Relaxed surfaces of CuAgBi2Cl8 (P2/c)

Miller indices refer to the conventional cell with roughly a = 6.6 Å, b = 13.8 Å, c = 6.6 Å, beta = 90.5°. A slab's termination, or an adsorbate's site, needn't be the most stable one. Unless it was free, the lattice is the bulk crystal's, which may come from another functional.

A (010) slab with CO added as an adsorbate (2 Ag, 4 Bi, 1 C, 16 Cl, 2 Cu and 1 O atoms), relaxed in r2SCAN with the first 12 atoms held:
26
Lattice="6.5652 0 0 -0.007 6.6093 0 0 0 26.9138" pbc="T T F"
Cl 1.296 3.374 5.874
Cl 5.259 6.54 5.874
Ag 3.277 4.957 6.641
Bi -0.002 1.652 7.411
Cl 2.192 0.204 8.188
Cl 4.37 3.1 8.188
Cl 5.432 0.092 9.56
Cl 1.129 3.213 9.56
Bi 3.281 1.652 10.533
Cu -0.005 4.957 10.603
Cl 4.736 3.865 11.559
Cl 1.819 6.049 11.559
Cl 1.845 2.713 12.833
Cl 4.782 0.516 12.869
Cu 0.068 1.599 13.808
Bi 3.31 5.023 13.885
Cl 5.41 3.304 14.824
Cl 1.162 6.494 14.935
Cl 2.247 3.359 16.19
Cl 4.308 6.321 16.25
Bi 0.109 4.611 17.026
Ag 2.92 1.143 17.813
Cl 6.132 2.623 18.484
Cl 1.415 5.812 18.911
C 3.014 2.318 19.576
O 2.985 2.849 20.567

A (010) slab (2 Ag, 4 Bi, 16 Cl and 2 Cu atoms), relaxed in r2SCAN with the first 12 atoms held:
24
Lattice="6.5652 0 0 -0.007 6.6093 0 0 0 26.9138" pbc="T T F"
Cl 1.296 3.374 5.874
Cl 5.259 6.54 5.874
Ag 3.277 4.957 6.641
Bi -0.002 1.652 7.411
Cl 2.192 0.204 8.188
Cl 4.37 3.1 8.188
Cl 5.432 0.092 9.56
Cl 1.129 3.213 9.56
Bi 3.281 1.652 10.533
Cu -0.005 4.957 10.603
Cl 4.736 3.865 11.559
Cl 1.819 6.049 11.559
Cl 4.785 0.514 12.849
Cl 1.855 2.705 12.875
Cu 0.053 1.628 13.8
Bi 3.346 5.042 13.888
Cl 5.359 3.269 14.862
Cl 1.08 6.428 14.868
Cl 4.233 6.309 16.195
Cl 2.182 3.388 16.416
Bi 6.512 4.622 17.12
Ag 2.157 1.027 17.266
Cl 5.838 2.754 18.597
Cl 1.18 6.051 18.933

A (010) slab (2 Ag, 4 Bi, 16 Cl and 2 Cu atoms), relaxed in HSE06+D4 with the first 12 atoms held:
24
Lattice="6.5652 0 0 -0.007 6.6093 0 0 0 26.9138" pbc="T T F"
Cl 1.296 3.374 5.874
Cl 5.259 6.54 5.874
Ag 3.277 4.957 6.641
Bi -0.002 1.652 7.411
Cl 2.192 0.204 8.188
Cl 4.37 3.1 8.188
Cl 5.432 0.092 9.56
Cl 1.129 3.213 9.56
Bi 3.281 1.652 10.533
Cu -0.005 4.957 10.603
Cl 4.736 3.865 11.559
Cl 1.819 6.049 11.559
Cl 4.731 0.513 12.794
Cl 1.896 2.693 12.826
Cu 0.052 1.631 13.749
Bi 3.329 5.039 13.819
Cl 5.313 3.267 14.818
Cl 1.091 6.389 14.806
Cl 4.244 6.298 16.085
Cl 2.161 3.399 16.337
Bi 6.5 4.618 17.025
Ag 2.236 1.027 17.191
Cl 5.788 2.789 18.515
Cl 1.166 6.05 18.822

A (010) slab with CO added as an adsorbate (2 Ag, 4 Bi, 1 C, 16 Cl, 2 Cu and 1 O atoms), relaxed in HSE06+D4 with the first 12 atoms held:
26
Lattice="6.5652 0 0 -0.007 6.6093 0 0 0 26.9138" pbc="T T F"
Cl 1.296 3.374 5.874
Cl 5.259 6.54 5.874
Ag 3.277 4.957 6.641
Bi -0.002 1.652 7.411
Cl 2.192 0.204 8.188
Cl 4.37 3.1 8.188
Cl 5.432 0.092 9.56
Cl 1.129 3.213 9.56
Bi 3.281 1.652 10.533
Cu -0.005 4.957 10.603
Cl 4.736 3.865 11.559
Cl 1.819 6.049 11.559
Cl 4.732 0.522 12.799
Cl 1.882 2.706 12.771
Cu 0.073 1.594 13.747
Bi 3.311 5.025 13.804
Cl 5.379 3.296 14.768
Cl 1.175 6.461 14.871
Cl 2.233 3.38 16.075
Cl 4.329 6.297 16.103
Bi 0.102 4.591 16.916
Ag 2.884 1.095 17.624
Cl 6.163 2.587 18.344
Cl 1.423 5.78 18.79
C 3.042 2.341 19.398
O 3.045 2.935 20.345
